Relaxed point defects in CdZn3Se4 (I-42m)

Each is one defect in a periodic cell, named by the atoms that it adds and removes. Nearby atoms may have rearranged, and its site needn't be the most stable one. Unless it was free, the lattice is the bulk crystal's, which may come from another functional.

One Se vacancy (Cd6Se23Zn18, charge +2), relaxed in r2SCAN:
47
Lattice="2.8928 -8.6785 -5.7654 2.8928 8.6785 -5.7654 8.6785 -2.8928 5.7654" pbc="T T T"
Zn 5.809 -2.904 -8.701
Zn 9.01 -0.38 -8.288
Zn 5.415 3.212 -8.31
Se 4.388 -4.39 -7.323
Se 7.129 -1.389 -7.259
Se 4.42 1.33 -7.277
Zn 6.125 -5.449 -6.127
Cd 2.918 -2.828 -5.778
Cd 8.666 -2.934 -5.704
Zn 5.826 0.032 -5.731
Zn 11.552 -0.012 -5.726
Cd 8.67 2.882 -5.727
Zn 5.775 5.765 -5.731
Se 4.431 -1.334 -4.266
Se 4.428 4.396 -4.256
Se 7.098 -4.474 -4.204
Se 12.928 -4.417 -4.227
Se 10.189 -1.362 -4.25
Se 7.175 1.363 -4.235
Zn 8.723 -5.822 -2.901
Zn 11.527 -2.88 -2.898
Zn 5.755 -2.847 -2.898
Zn 2.88 0.018 -2.933
Zn 8.684 -0.001 -2.86
Zn 5.831 2.896 -2.893
Se 10.018 -9.991 -1.536
Se 7.324 -7.293 -1.493
Se 4.278 -4.252 -1.496
Se 10.031 -4.265 -1.536
Se 1.582 -1.548 -1.537
Se 7.309 -1.542 -1.532
Se 4.294 1.491 -1.548
Se 10.061 1.535 -1.515
Se 7.314 4.275 -1.499
Cd 11.267 5.482 -0.34
Zn 8.664 -2.91 -0.034
Cd 5.849 0.012 -0.006
Cd 11.546 -0.015 0.013
Zn 8.682 2.885 -0.012
Se 10.042 -7.272 1.465
Se 7.316 -4.251 1.504
Se 10.024 -1.552 1.49
Se 4.293 -1.534 1.473
Se 7.339 1.528 1.502
Zn 8.695 -0.024 2.831
Zn 8.661 -5.777 2.855
Zn 5.788 -2.915 2.861

One Se vacancy (Cd6Se23Zn18, charge -2), relaxed in r2SCAN:
47
Lattice="2.8928 -8.6785 -5.7654 2.8928 8.6785 -5.7654 8.6785 -2.8928 5.7654" pbc="T T T"
Zn 5.619 2.649 -8.916
Zn 5.738 -2.922 -8.545
Se 7.178 -1.23 -7.462
Se 4.312 1.355 -7.204
Se 4.53 -4.613 -7.138
Cd 8.582 -2.795 -5.886
Cd 2.943 -3.021 -5.792
Zn 5.796 -0.058 -5.835
Zn 5.94 -6.4 -5.337
Cd 3.119 -7.882 -4.94
Se 7.165 -4.428 -4.315
Se 13.022 -4.398 -4.266
Se 4.416 -1.404 -4.277
Se 10.208 -1.399 -4.292
Se 7.166 1.342 -4.301
Se 4.42 4.427 -4.255
Zn 5.969 -8.172 -3.648
Zn 8.674 -5.76 -2.883
Zn 5.75 -2.979 -2.914
Zn 11.593 -2.956 -2.901
Zn 8.703 -0.016 -2.921
Zn 5.808 2.884 -2.925
Zn 2.866 -0.086 -2.843
Se 4.137 -4.395 -1.675
Se 7.269 -7.319 -1.606
Se 7.335 -1.588 -1.567
Se 4.331 1.463 -1.585
Se 10.079 -4.302 -1.491
Se 10.026 1.546 -1.515
Se 7.3 4.265 -1.504
Se 10.099 -10.09 -1.418
Se 1.414 -1.351 -1.335
Zn 8.657 -8.653 -0.06
Cd 5.754 -5.777 -0.087
Zn 2.847 -2.911 -0.126
Zn 8.689 -2.922 -0.006
Cd 5.827 -0.059 -0.022
Zn 8.703 2.936 0.045
Cd 11.514 0.018 0.062
Se 4.277 -1.625 1.435
Se 9.923 -7.223 1.525
Se 7.265 -4.255 1.484
Se 10.01 -1.556 1.543
Se 7.329 1.516 1.522
Zn 5.809 -2.856 2.927
Zn 8.692 -5.641 2.974
Zn 8.673 0.002 2.98

One interstitial Se atom (Cd6Se25Zn18, charge -2), loosely relaxed in r2SCAN:
49
Lattice="2.8928 -8.6785 -5.7654 2.8928 8.6785 -5.7654 8.6785 -2.8928 5.7654" pbc="T T T"
Zn 5.808 -2.908 -8.688
Se 4.462 -4.455 -7.349
Se 7.164 -1.385 -7.291
Se 4.4 1.37 -7.318
Zn 5.763 -5.872 -5.834
Cd 8.702 -2.946 -5.767
Zn 5.792 0.024 -5.796
Zn 5.825 5.712 -5.7
Cd 8.636 2.992 -5.612
Se 4.439 -1.453 -4.394
Se 4.398 -7.206 -4.291
Se 12.928 -4.475 -4.295
Se 7.029 -4.413 -4.349
Se 10.225 -1.367 -4.307
Se 7.116 1.366 -4.239
Se 4.427 4.352 -4.244
Se 9.869 -6.713 -3.726
Zn 5.697 -2.953 -3.005
Zn 5.794 -8.685 -2.886
Zn 2.884 -5.804 -2.919
Zn 11.564 -2.917 -2.934
Zn 8.704 0.014 -2.835
Zn 5.766 2.848 -2.827
Zn 8.709 5.732 -2.836
Zn 3.205 -0.263 -2.675
Zn 8.334 -5.44 -2.576
Se 10.271 1.718 -1.888
Se 7.143 -1.602 -1.712
Se 10.078 -10.025 -1.562
Se 4.239 -4.306 -1.528
Se 1.601 -1.633 -1.455
Se 7.353 4.17 -1.473
Se 7.158 -7.278 -1.384
Se 9.971 -3.995 -1.41
Se 4.409 1.436 -1.362
Cd 11.558 -5.728 -0.253
Zn 8.694 -8.664 -0.057
Cd 11.458 -0.005 -0.033
Zn 8.782 -2.462 0.095
Zn 8.583 2.662 0.12
Cd 6.008 0.131 0.29
Se 8.748 0.197 0.315
Se 10.178 -7.303 1.341
Se 7.386 -4.068 1.414
Se 4.307 -1.545 1.548
Se 10.46 -1.806 1.849
Zn 8.854 -5.658 2.6
Zn 8.74 0.01 2.727
Cd 8.665 -2.954 5.686

One interstitial Se atom (Cd6Se25Zn18, charge -1, atomic moments summing to 0.7 μB), loosely relaxed in r2SCAN:
49
Lattice="2.8928 -8.6785 -5.7654 2.8928 8.6785 -5.7654 8.6785 -2.8928 5.7654" pbc="T T T"
Zn 5.81 -2.928 -8.658
Zn 8.702 -0.038 -8.627
Zn 5.795 2.854 -8.624
Se 7.185 -1.415 -7.269
Se 4.367 1.398 -7.258
Se 4.544 -4.48 -7.223
Cd 8.697 -3.064 -5.763
Cd 2.962 -2.929 -5.838
Zn 5.791 0.005 -5.831
Zn 11.611 -0.037 -5.756
Zn 5.89 -5.842 -5.697
Cd 8.663 2.885 -5.7
Zn 5.784 5.729 -5.691
Cd 2.926 8.635 -5.743
Se 9.361 -6.174 -4.729
Se 12.954 -4.451 -4.252
Se 4.465 -1.404 -4.321
Se 10.211 -1.424 -4.311
Se 7.122 1.333 -4.266
Se 4.391 4.357 -4.259
Se 4.448 -7.188 -4.224
Se 6.956 -4.272 -4.155
Zn 11.598 -2.895 -2.916
Zn 8.719 -0.007 -2.935
Zn 5.772 2.859 -2.865
Zn 5.682 -2.806 -2.796
Zn 3.068 -0.214 -2.767
Zn 8.478 -5.6 -2.651
Se 10.163 1.622 -1.796
Se 7.392 4.321 -1.692
Se 7.339 -1.533 -1.563
Se 10.093 -10.072 -1.507
Se 4.238 -4.282 -1.465
Se 10.098 -4.231 -1.485
Se 1.556 -1.608 -1.464
Se 4.278 1.454 -1.513
Se 7.295 -7.341 -1.44
Zn 8.738 2.91 -0.095
Zn 8.753 -2.822 -0.022
Cd 11.348 0.041 0.026
Cd 5.969 0.065 0.092
Se 8.616 0.634 0.938
Se 10.147 -7.346 1.441
Se 7.37 -4.213 1.419
Se 4.305 -1.474 1.462
Se 10.299 -1.873 1.601
Zn 8.807 -5.738 2.711
Zn 5.852 -2.842 2.773
Zn 8.997 -0.29 3.052

One interstitial Cd atom (Cd7Se24Zn18, charge +2), relaxed in r2SCAN:
49
Lattice="2.8928 -8.6785 -5.7654 2.8928 8.6785 -5.7654 8.6785 -2.8928 5.7654" pbc="T T T"
Zn 8.662 -0.005 -8.653
Zn 5.79 -2.878 -8.637
Zn 5.797 2.879 -8.648
Se 4.449 -4.407 -7.263
Se 7.156 -1.366 -7.286
Se 4.439 1.329 -7.315
Cd 8.678 -2.873 -5.788
Zn 5.803 -0.012 -5.798
Cd 3.099 2.892 -5.77
Cd 8.676 2.868 -5.776
Cd 2.898 -8.655 -5.739
Zn 5.768 -5.791 -5.744
Se 7.145 -4.398 -4.277
Se 4.418 -1.359 -4.29
Se 10.224 -1.384 -4.277
Se 7.119 1.374 -4.277
Se 4.433 -7.146 -4.245
Se 12.959 -4.405 -4.237
Se 4.438 4.458 -4.227
Zn 8.679 0.001 -3.052
Zn 5.631 -3.001 -2.994
Zn 11.57 -2.893 -2.9
Zn 5.806 2.916 -2.903
Zn 8.523 -5.691 -2.772
Zn 3.039 -0.089 -2.771
Se 7.263 -1.572 -1.563
Se 10.091 1.569 -1.562
Se 10.028 -10.066 -1.494
Se 7.303 -7.338 -1.51
Se 4.238 -4.278 -1.494
Se 10.061 -4.277 -1.533
Se 1.542 -1.5 -1.491
Se 4.258 1.588 -1.53
Se 7.302 4.278 -1.532
Zn 8.679 -8.678 -0.004
Cd 11.565 -5.809 -0.005
Zn 8.675 -3.039 -0.002
Zn 2.894 -2.897 -0.002
Cd 5.599 0.007 0.018
Cd 8.681 0.002 -0.011
Zn 8.685 3.049 -0.005
Se 10.059 -7.339 1.504
Se 7.296 -4.286 1.525
Se 4.235 -1.559 1.539
Se 10.085 -1.569 1.553
Se 7.284 1.574 1.558
Zn 8.837 -5.693 2.77
Zn 5.79 -2.893 2.885
Zn 8.68 -0.003 3.046

Cd in place of one Se atom (Cd7Se23Zn18, charge +4), relaxed in r2SCAN:
48
Lattice="2.8928 -8.6785 -5.7654 2.8928 8.6785 -5.7654 8.6785 -2.8928 5.7654" pbc="T T T"
Zn 5.751 -2.933 -8.741
Zn 9.02 -0.512 -8.305
Zn 5.27 3.273 -8.283
Se 4.345 -4.384 -7.338
Se 7.084 -1.407 -7.299
Se 4.413 1.319 -7.316
Zn 6.13 -5.43 -6.259
Cd 8.78 -2.847 -5.879
Cd 2.912 -2.828 -5.802
Zn 5.799 0.028 -5.77
Zn 11.675 -0.213 -5.568
Zn 5.561 5.889 -5.588
Cd 8.688 2.895 -5.485
Se 7.123 -4.432 -4.29
Se 12.921 -4.412 -4.255
Se 4.391 -1.311 -4.31
Se 10.135 -1.396 -4.208
Se 7.13 1.311 -4.234
Se 4.38 4.339 -4.246
Zn 2.861 0.029 -2.953
Cd 5.559 -5.977 -2.853
Zn 8.85 -5.811 -2.929
Zn 11.527 -2.919 -2.911
Zn 5.753 -2.693 -2.926
Zn 5.805 2.86 -2.905
Zn 11.522 2.881 -2.893
Zn 8.667 5.726 -2.888
Zn 8.658 0.019 -2.83
Se 9.986 -9.986 -1.563
Se 1.577 -1.564 -1.571
Se 4.284 1.46 -1.56
Se 7.314 -7.329 -1.51
Se 10.029 -4.261 -1.529
Se 4.24 -4.22 -1.483
Se 7.31 -1.538 -1.519
Se 10.059 1.517 -1.516
Se 7.319 4.207 -1.528
Cd 11.254 5.479 -0.382
Zn 8.679 -2.892 -0.046
Cd 11.522 -0.058 -0.012
Cd 5.844 0.022 -0.023
Zn 8.704 2.865 -0.007
Se 10.005 -7.243 1.432
Se 4.321 -1.579 1.439
Se 7.366 -4.207 1.533
Se 10.013 -1.556 1.484
Se 7.355 1.499 1.478
Zn 8.701 -0.035 2.818

Cd in place of one Se atom (Cd7Se23Zn18, charge -2), relaxed in r2SCAN:
48
Lattice="2.8928 -8.6785 -5.7654 2.8928 8.6785 -5.7654 8.6785 -2.8928 5.7654" pbc="T T T"
Zn 5.532 2.294 -8.895
Zn 5.802 -2.747 -8.77
Zn 8.832 -0.038 -8.394
Se 4.386 -4.29 -7.492
Se 7.193 -1.426 -7.19
Se 4.276 1.245 -7.068
Zn 5.282 -6.324 -6.407
Cd 2.899 -2.994 -5.734
Zn 5.807 -0.062 -5.694
Cd 2.855 2.953 -5.679
Cd 8.63 -2.992 -5.626
Zn 11.747 0.003 -5.569
Cd 3.108 -7.759 -5.451
Se 13.067 -4.213 -4.392
Se 7.242 1.352 -4.286
Se 4.471 4.486 -4.283
Se 7.029 -4.537 -4.215
Se 4.429 -1.449 -4.224
Se 10.25 -1.421 -4.194
Cd 5.141 -6.741 -3.885
Zn 5.894 2.945 -2.982
Zn 2.869 -0.078 -2.894
Zn 8.731 -0.007 -2.862
Zn 8.607 -5.806 -2.839
Zn 5.799 -2.961 -2.792
Zn 11.6 -3.011 -2.845
Se 4.388 1.505 -1.75
Se 10.004 -9.974 -1.571
Se 4.201 -4.318 -1.537
Se 10.033 -4.316 -1.472
Se 7.312 -1.496 -1.482
Se 10.056 1.573 -1.49
Se 7.318 4.314 -1.51
Se 7.492 -7.338 -1.263
Se 1.447 -1.327 -1.349
Cd 5.808 -5.726 -0.051
Zn 2.919 -2.827 -0.097
Zn 8.685 -2.881 -0.001
Cd 5.708 0.051 0.006
Zn 8.751 3.015 0.015
Se 7.266 1.638 1.43
Se 7.333 -4.244 1.526
Se 4.27 -1.535 1.524
Se 9.994 -1.506 1.54
Se 10.091 -7.24 1.727
Zn 8.563 0.09 2.808
Zn 5.806 -2.872 2.863
Zn 8.744 -5.647 3

Cd in place of one Se atom (Cd7Se23Zn18, charge -4), relaxed in r2SCAN:
48
Lattice="2.8928 -8.6785 -5.7654 2.8928 8.6785 -5.7654 8.6785 -2.8928 5.7654" pbc="T T T"
Zn 5.759 -2.72 -8.728
Zn 8.631 -0.168 -8.681
Zn 5.654 2.872 -8.73
Se 4.378 -4.303 -7.478
Se 4.333 1.357 -7.153
Se 7.194 -1.523 -7.13
Zn 5.327 -6.211 -6.183
Zn 5.818 -0.031 -5.786
Cd 2.89 -2.982 -5.748
Cd 2.868 2.938 -5.692
Cd 3.455 -8.095 -5.516
Cd 8.618 -3.098 -5.509
Se 13.088 -4.154 -4.387
Se 4.454 -1.42 -4.277
Se 7.237 1.363 -4.311
Se 6.93 -4.689 -4.226
Se 10.243 -1.374 -4.216
Se 4.425 4.501 -4.247
Cd 4.876 -6.722 -3.726
Zn 5.881 2.94 -2.978
Zn 5.777 -2.989 -2.855
Zn 11.612 -2.917 -2.873
Zn 2.91 -0.072 -2.918
Zn 8.733 0.014 -2.877
Zn 8.609 -5.834 -2.834
Se 4.359 1.525 -1.707
Se 10.126 -10.079 -1.465
Se 10.056 -4.288 -1.518
Se 7.319 -1.52 -1.538
Se 1.488 -1.425 -1.463
Se 10.028 1.584 -1.453
Se 7.321 4.291 -1.505
Se 7.438 -7.424 -1.395
Se 4.2 -4.142 -1.383
Cd 5.829 -5.787 -0.143
Zn 8.701 -2.884 -0.029
Cd 5.73 0.021 -0.021
Zn 8.813 -8.705 0.092
Zn 2.907 -2.743 0.054
Zn 8.731 3.04 0.085
Se 7.313 -4.247 1.464
Se 10.009 -1.521 1.533
Se 7.279 1.588 1.46
Se 9.944 -7.169 1.618
Se 4.395 -1.586 1.581
Zn 5.888 -2.906 2.943
Zn 8.562 0.036 2.857
Zn 8.636 -5.658 2.96

Cd in place of one Se atom (Cd7Se23Zn18, charge +1, atomic moments summing to 0.5 μB), relaxed in r2SCAN:
48
Lattice="2.8928 -8.6785 -5.7654 2.8928 8.6785 -5.7654 8.6785 -2.8928 5.7654" pbc="T T T"
Zn 5.795 -2.852 -8.729
Zn 8.863 -0.095 -8.398
Zn 5.497 3.127 -8.346
Se 4.371 -4.372 -7.379
Se 4.403 1.311 -7.262
Se 7.156 -1.414 -7.246
Zn 5.976 -5.572 -6.113
Cd 2.929 -8.501 -5.838
Cd 8.669 -2.952 -5.727
Zn 11.625 -0.069 -5.708
Zn 5.819 -0.02 -5.75
Cd 8.69 2.863 -5.743
Zn 5.746 5.82 -5.744
Se 12.994 -4.359 -4.331
Se 4.406 -1.364 -4.272
Se 7.165 1.34 -4.254
Se 4.421 4.401 -4.266
Se 7.068 -4.521 -4.245
Se 10.196 -1.397 -4.246
Cd 4.559 -7.104 -4.087
Zn 8.712 -5.832 -2.892
Zn 5.748 -2.884 -2.919
Zn 11.569 -2.941 -2.932
Zn 2.84 -0.036 -2.912
Zn 8.681 -0.023 -2.874
Zn 5.804 2.875 -2.916
Zn 11.538 2.915 -2.869
Zn 8.64 5.752 -2.912
Se 9.977 -10.025 -1.595
Se 4.281 1.462 -1.566
Se 10.041 -4.271 -1.542
Se 4.272 -4.246 -1.472
Se 7.294 -1.561 -1.542
Se 1.504 -1.525 -1.508
Se 10.047 1.509 -1.52
Se 7.29 4.244 -1.522
Se 7.43 -7.3 -1.398
Cd 11.577 -5.767 -0.019
Zn 8.663 -2.917 -0.034
Cd 5.817 -0.023 0.01
Cd 11.541 -0.014 0.02
Zn 8.713 2.921 -0.031
Se 10.051 -7.287 1.515
Se 7.306 -4.256 1.504
Se 10.016 -1.554 1.491
Se 4.24 -1.511 1.511
Se 7.333 1.55 1.464
Zn 8.637 -0.025 2.825

Cd in place of one Se atom (Cd7Se23Zn18, charge +3, atomic moments summing to 0.5 μB), relaxed in r2SCAN:
48
Lattice="2.8928 -8.6785 -5.7654 2.8928 8.6785 -5.7654 8.6785 -2.8928 5.7654" pbc="T T T"
Zn 5.791 -2.909 -8.707
Zn 8.925 -0.376 -8.383
Zn 5.388 3.165 -8.369
Se 4.371 -4.382 -7.326
Se 7.105 -1.394 -7.26
Se 4.402 1.326 -7.272
Zn 6.094 -5.475 -6.167
Cd 8.733 -2.881 -5.806
Cd 2.913 -2.829 -5.785
Zn 11.588 -0.09 -5.673
Zn 5.806 0.029 -5.735
Zn 5.697 5.805 -5.68
Cd 8.695 2.906 -5.606
Se 4.415 -1.332 -4.274
Se 7.11 -4.45 -4.224
Se 12.927 -4.416 -4.235
Se 10.163 -1.373 -4.227
Se 7.156 1.349 -4.236
Se 4.411 4.378 -4.248
Cd 5.249 -6.318 -3.255
Zn 8.793 -5.802 -2.894
Zn 11.536 -2.894 -2.899
Zn 5.765 -2.765 -2.887
Zn 2.87 0.018 -2.937
Zn 5.808 2.878 -2.899
Zn 11.549 2.898 -2.882
Zn 8.674 5.761 -2.879
Zn 8.672 0.018 -2.846
Se 10.013 -9.99 -1.534
Se 7.308 -7.288 -1.502
Se 4.286 -4.263 -1.503
Se 10.035 -4.249 -1.52
Se 1.583 -1.551 -1.539
Se 7.322 -1.533 -1.513
Se 4.29 1.473 -1.549
Se 10.057 1.534 -1.513
Se 7.313 4.239 -1.516
Cd 11.306 5.52 -0.305
Zn 8.674 -2.896 -0.016
Cd 5.849 0.016 -0.007
Cd 11.532 -0.015 0.008
Zn 8.69 2.881 -0.007
Se 10.017 -7.256 1.451
Se 7.342 -4.222 1.54
Se 4.306 -1.553 1.461
Se 10.026 -1.545 1.497
Se 7.344 1.524 1.501
Zn 8.694 -0.025 2.832

Cd in place of one Se atom (Cd7Se23Zn18, charge -1, atomic moments summing to 0.5 μB), relaxed in r2SCAN:
48
Lattice="2.8928 -8.6785 -5.7654 2.8928 8.6785 -5.7654 8.6785 -2.8928 5.7654" pbc="T T T"
Zn 5.816 -2.726 -8.74
Zn 8.791 -0.003 -8.415
Zn 5.766 2.89 -8.43
Se 4.375 -4.285 -7.484
Se 7.194 -1.414 -7.172
Se 4.352 1.35 -7.136
Zn 5.246 -6.306 -6.443
Cd 3.334 -8.138 -5.895
Zn 5.798 -0.026 -5.727
Cd 2.86 2.93 -5.663
Cd 8.533 -3.067 -5.622
Zn 11.641 -0.045 -5.614
Se 13.156 -4.137 -4.4
Se 4.445 -1.464 -4.283
Se 6.925 -4.672 -4.235
Se 10.173 -1.446 -4.221
Se 7.205 1.351 -4.25
Se 4.447 4.476 -4.236
Cd 4.816 -6.803 -3.92
Zn 8.631 -5.777 -2.858
Zn 5.795 -2.983 -2.856
Zn 11.641 -2.918 -2.88
Zn 2.923 -0.103 -2.945
Zn 5.874 2.942 -2.931
Zn 8.701 -0.023 -2.846
Zn 11.564 2.912 -2.829
Se 4.354 1.479 -1.7
Se 10.005 -9.98 -1.542
Se 10.073 -4.278 -1.512
Se 1.531 -1.514 -1.5
Se 7.296 -1.542 -1.503
Se 10.037 1.541 -1.466
Se 7.31 4.309 -1.477
Se 7.458 -7.305 -1.319
Se 4.261 -4.168 -1.345
Cd 11.541 -5.889 0.021
Cd 5.824 -5.764 0.023
Zn 8.699 -2.893 -0.014
Cd 5.766 0.038 0.004
Zn 8.8 3.058 0.027
Zn 2.907 -2.773 0.076
Se 7.303 1.66 1.424
Se 7.345 -4.237 1.546
Se 4.303 -1.471 1.584
Se 10.003 -1.531 1.552
Se 10.054 -7.319 1.653
Zn 8.565 0.092 2.807
Zn 5.798 -2.882 2.895

Cd in place of one Se atom (Cd7Se23Zn18, charge -3, atomic moments summing to 0.5 μB), relaxed in r2SCAN:
48
Lattice="2.8928 -8.6785 -5.7654 2.8928 8.6785 -5.7654 8.6785 -2.8928 5.7654" pbc="T T T"
Zn 5.587 2.434 -8.881
Zn 5.789 -2.735 -8.761
Zn 8.793 -0.061 -8.499
Se 4.382 -4.292 -7.497
Se 7.197 -1.442 -7.182
Se 4.298 1.275 -7.094
Zn 5.254 -6.328 -6.368
Cd 2.911 -2.998 -5.73
Zn 5.812 -0.054 -5.714
Cd 2.859 2.942 -5.684
Cd 8.634 -3.007 -5.598
Cd 3.128 -7.796 -5.382
Se 13.051 -4.21 -4.389
Se 7.244 1.357 -4.293
Se 4.452 4.486 -4.275
Se 7.03 -4.558 -4.208
Se 4.439 -1.439 -4.227
Se 10.259 -1.402 -4.196
Cd 5.108 -6.705 -3.855
Zn 5.892 2.948 -2.985
Zn 2.875 -0.079 -2.883
Zn 8.731 -0.005 -2.865
Zn 8.614 -5.81 -2.827
Zn 5.799 -2.973 -2.804
Zn 11.601 -2.985 -2.848
Se 4.384 1.515 -1.736
Se 10.034 -10.002 -1.561
Se 4.189 -4.291 -1.517
Se 10.048 -4.309 -1.473
Se 7.311 -1.502 -1.49
Se 10.05 1.573 -1.48
Se 7.321 4.308 -1.515
Se 1.441 -1.327 -1.354
Se 7.483 -7.368 -1.294
Cd 5.816 -5.743 -0.085
Zn 2.907 -2.817 -0.083
Zn 8.686 -2.884 -0.006
Cd 5.697 0.033 0.009
Zn 8.731 3.008 0.028
Zn 8.861 -8.683 0.174
Se 7.257 1.62 1.436
Se 7.336 -4.259 1.507
Se 4.301 -1.582 1.528
Se 10.001 -1.514 1.535
Se 10.052 -7.207 1.703
Zn 8.562 0.076 2.81
Zn 5.831 -2.89 2.87
Zn 8.733 -5.639 3.008

Zn in place of one Se atom (Cd6Se23Zn19, charge +4), relaxed in r2SCAN:
48
Lattice="2.8928 -8.6785 -5.7654 2.8928 8.6785 -5.7654 8.6785 -2.8928 5.7654" pbc="T T T"
Zn 5.761 -2.946 -8.755
Zn 8.951 -0.433 -8.342
Zn 5.331 3.216 -8.322
Se 4.344 -4.401 -7.362
Se 7.079 -1.419 -7.305
Se 4.401 1.311 -7.319
Zn 6.069 -5.488 -6.222
Cd 8.78 -2.832 -5.878
Zn 5.79 0.017 -5.791
Zn 11.688 -0.203 -5.56
Zn 5.592 5.895 -5.581
Cd 8.666 2.851 -5.408
Se 7.099 -4.448 -4.302
Se 12.926 -4.421 -4.27
Se 4.359 -1.313 -4.34
Se 4.391 4.333 -4.268
Se 10.138 -1.387 -4.213
Se 7.093 1.281 -4.209
Zn 8.879 -5.82 -2.967
Zn 5.725 -2.671 -2.961
Zn 2.848 0.02 -2.959
Zn 11.531 -2.925 -2.924
Zn 5.783 2.859 -2.891
Zn 11.525 2.866 -2.889
Zn 8.639 5.734 -2.876
Zn 8.647 -0.005 -2.822
Zn 5.965 -5.588 -2.535
Se 9.975 -9.986 -1.563
Se 1.585 -1.584 -1.57
Se 4.26 1.45 -1.565
Se 7.276 -7.29 -1.543
Se 4.283 -4.278 -1.525
Se 10.015 -4.261 -1.546
Se 7.289 -1.563 -1.525
Se 10.047 1.508 -1.526
Se 7.302 4.202 -1.524
Cd 11.264 5.48 -0.391
Cd 11.578 -5.744 -0.067
Zn 8.659 -2.91 -0.043
Cd 11.514 -0.066 -0.022
Cd 5.817 0.004 -0.042
Zn 8.701 2.862 -0.019
Se 10.019 -7.247 1.442
Se 7.35 1.475 1.445
Se 4.307 -1.557 1.463
Se 10 -1.569 1.473
Se 7.346 -4.214 1.55
Zn 8.687 -0.047 2.805

Zn in place of one Se atom (Cd6Se23Zn19, charge -2), relaxed in r2SCAN:
48
Lattice="2.8928 -8.6785 -5.7654 2.8928 8.6785 -5.7654 8.6785 -2.8928 5.7654" pbc="T T T"
Zn 5.711 2.402 -8.8
Zn 5.799 -2.748 -8.735
Se 4.429 -4.335 -7.439
Se 7.209 -1.388 -7.212
Se 4.302 1.282 -7.107
Zn 5.464 -6.251 -6.186
Zn 5.794 -0.059 -5.717
Cd 2.866 2.945 -5.682
Cd 8.563 -3.005 -5.628
Zn 11.692 0.012 -5.59
Cd 3.127 -7.707 -5.478
Se 13.085 -4.203 -4.38
Se 6.961 -4.626 -4.264
Se 7.225 1.347 -4.28
Se 4.462 4.486 -4.274
Se 4.409 -1.452 -4.248
Se 10.219 -1.43 -4.214
Zn 4.996 -6.898 -3.939
Zn 5.886 2.949 -2.972
Zn 8.609 -5.803 -2.866
Zn 5.758 -3.001 -2.85
Zn 11.609 -2.982 -2.856
Zn 2.868 -0.078 -2.889
Zn 8.722 -0.014 -2.863
Zn 5.932 -8.608 -2.69
Se 4.392 1.489 -1.735
Se 10.002 -9.96 -1.559
Se 4.172 -4.319 -1.527
Se 10.041 -4.311 -1.496
Se 7.299 -1.547 -1.523
Se 10.057 1.565 -1.492
Se 7.307 4.316 -1.493
Se 1.44 -1.324 -1.352
Se 7.474 -7.295 -1.281
Zn 2.904 -2.81 -0.076
Cd 11.554 -5.912 0.017
Cd 5.789 -5.72 -0.034
Zn 8.682 -2.893 -0.007
Cd 5.748 0.022 -0.006
Zn 8.766 3.022 0.016
Se 7.293 1.627 1.436
Se 7.328 -4.241 1.536
Se 4.277 -1.52 1.529
Se 10 -1.516 1.531
Se 10.079 -7.279 1.714
Zn 8.603 0.088 2.83
Zn 5.794 -2.867 2.876
Zn 8.751 -5.663 2.99

Zn in place of one Se atom (Cd6Se23Zn19, charge -4), relaxed in r2SCAN:
48
Lattice="2.8928 -8.6785 -5.7654 2.8928 8.6785 -5.7654 8.6785 -2.8928 5.7654" pbc="T T T"
Zn 8.462 -0.02 -8.851
Zn 5.73 -2.746 -8.706
Se 4.36 -4.341 -7.463
Se 7.18 -1.476 -7.18
Se 4.374 1.352 -7.197
Zn 5.312 -6.243 -6.129
Zn 5.808 -0.034 -5.788
Cd 2.899 -3.001 -5.736
Cd 2.896 2.924 -5.722
Cd 8.632 -3.016 -5.532
Cd 3.494 -8.111 -5.163
Se 12.992 -4.242 -4.363
Se 4.446 -1.428 -4.27
Se 7.235 1.372 -4.312
Se 4.42 4.504 -4.259
Se 7.021 -4.601 -4.204
Se 10.267 -1.351 -4.214
Zn 5.017 -6.573 -3.823
Zn 2.91 -5.956 -3.12
Zn 5.867 2.944 -2.974
Zn 11.599 -2.924 -2.857
Zn 2.888 -0.085 -2.907
Zn 8.732 0.016 -2.874
Zn 8.62 -5.832 -2.81
Zn 5.78 -2.98 -2.836
Se 4.344 1.52 -1.714
Se 10.055 -4.29 -1.482
Se 7.314 -1.499 -1.511
Se 10.04 1.582 -1.468
Se 7.314 4.293 -1.503
Se 10.171 -10.137 -1.419
Se 7.408 -7.419 -1.424
Se 4.205 -4.179 -1.415
Se 1.456 -1.376 -1.425
Cd 5.842 -5.778 -0.148
Zn 8.829 -8.69 0.038
Zn 8.684 -2.889 -0.008
Zn 2.908 -2.751 -0.001
Cd 5.675 0.014 -0.01
Zn 8.682 2.975 0.077
Se 7.307 -4.25 1.493
Se 10.018 -1.515 1.515
Se 7.243 1.542 1.472
Se 9.987 -7.219 1.616
Se 4.331 -1.566 1.576
Zn 5.868 -2.854 2.94
Zn 8.544 -0.006 2.876
Zn 8.709 -5.659 2.951
